Relaxed surfaces of Zr3CP (Cmcm)

Miller indices refer to the conventional cell with roughly a = 3.5 Å, b = 11.1 Å, c = 8.6 Å. A slab's termination, or an adsorbate's site, needn't be the most stable one. Unless it was free, the lattice is the bulk crystal's, which may come from another functional.

A (010) slab (18 C, 18 P and 54 Zr atoms), relaxed in r2SCAN:
90
Lattice="8.6714 0 0 0 10.439 0 0 0 31.6451" pbc="T T F"
P 2.168 1.923 7.848
P 2.168 8.516 7.848
P 6.504 0 7.912
Zr 4.745 1.736 8.819
Zr 8.262 1.736 8.819
Zr 4.745 8.703 8.819
Zr 8.262 8.703 8.819
Zr 4.871 5.22 8.954
Zr 8.136 5.22 8.954
Zr 2.168 0 9.623
Zr 2.168 3.506 9.804
Zr 2.168 6.933 9.804
C 0.026 0 10.24
C 4.31 0 10.24
C 4.372 3.491 10.258
C 8.636 3.491 10.258
C 4.372 6.948 10.258
C 8.636 6.948 10.258
Zr 6.504 0 10.953
Zr 6.504 3.473 11.033
Zr 6.504 6.966 11.033
Zr 0.466 1.728 11.787
Zr 3.87 1.728 11.787
Zr 0.452 5.22 11.826
Zr 3.883 5.22 11.826
Zr 0.466 8.711 11.787
Zr 3.87 8.711 11.787
P 6.504 1.722 13.005
P 2.168 3.478 13.045
P 6.504 5.22 13.029
P 2.168 6.961 13.045
P 6.504 8.717 13.005
P 2.168 0 13.083
Zr 4.855 0 14.355
Zr 8.152 0 14.355
Zr 4.852 3.475 14.36
Zr 8.156 3.475 14.36
Zr 4.852 6.964 14.36
Zr 8.156 6.964 14.36
Zr 2.168 1.741 15.08
Zr 2.168 5.22 15.082
Zr 2.168 8.698 15.08
C 0 1.734 15.823
C 4.336 1.734 15.823
C 0 5.22 15.823
C 4.336 5.22 15.823
C 0 8.705 15.823
C 4.336 8.705 15.823
Zr 6.504 1.741 16.565
Zr 6.504 5.22 16.563
Zr 6.504 8.698 16.565
Zr 0.519 0 17.29
Zr 3.817 0 17.29
Zr 0.516 3.475 17.285
Zr 3.82 3.475 17.285
Zr 0.516 6.964 17.285
Zr 3.82 6.964 17.285
P 6.504 0 18.562
P 2.168 1.722 18.64
P 6.504 3.478 18.6
P 2.168 5.22 18.616
P 6.504 6.961 18.6
P 2.168 8.717 18.64
Zr 4.788 5.22 19.819
Zr 8.219 5.22 19.819
Zr 4.802 1.728 19.858
Zr 8.205 1.728 19.858
Zr 4.802 8.711 19.858
Zr 8.205 8.711 19.858
Zr 2.168 3.473 20.612
Zr 2.168 6.966 20.612
Zr 2.168 0 20.692
C 4.361 0 21.405
C 8.646 0 21.405
C 0.036 3.491 21.387
C 4.3 3.491 21.387
C 0.036 6.948 21.387
C 4.3 6.948 21.387
Zr 6.504 3.506 21.841
Zr 6.504 6.933 21.841
Zr 6.504 0 22.022
Zr 0.536 5.22 22.691
Zr 3.8 5.22 22.691
Zr 0.409 1.736 22.826
Zr 3.926 1.736 22.826
Zr 0.409 8.703 22.826
Zr 3.926 8.703 22.826
P 2.168 0 23.733
P 6.504 1.923 23.797
P 6.504 8.516 23.797
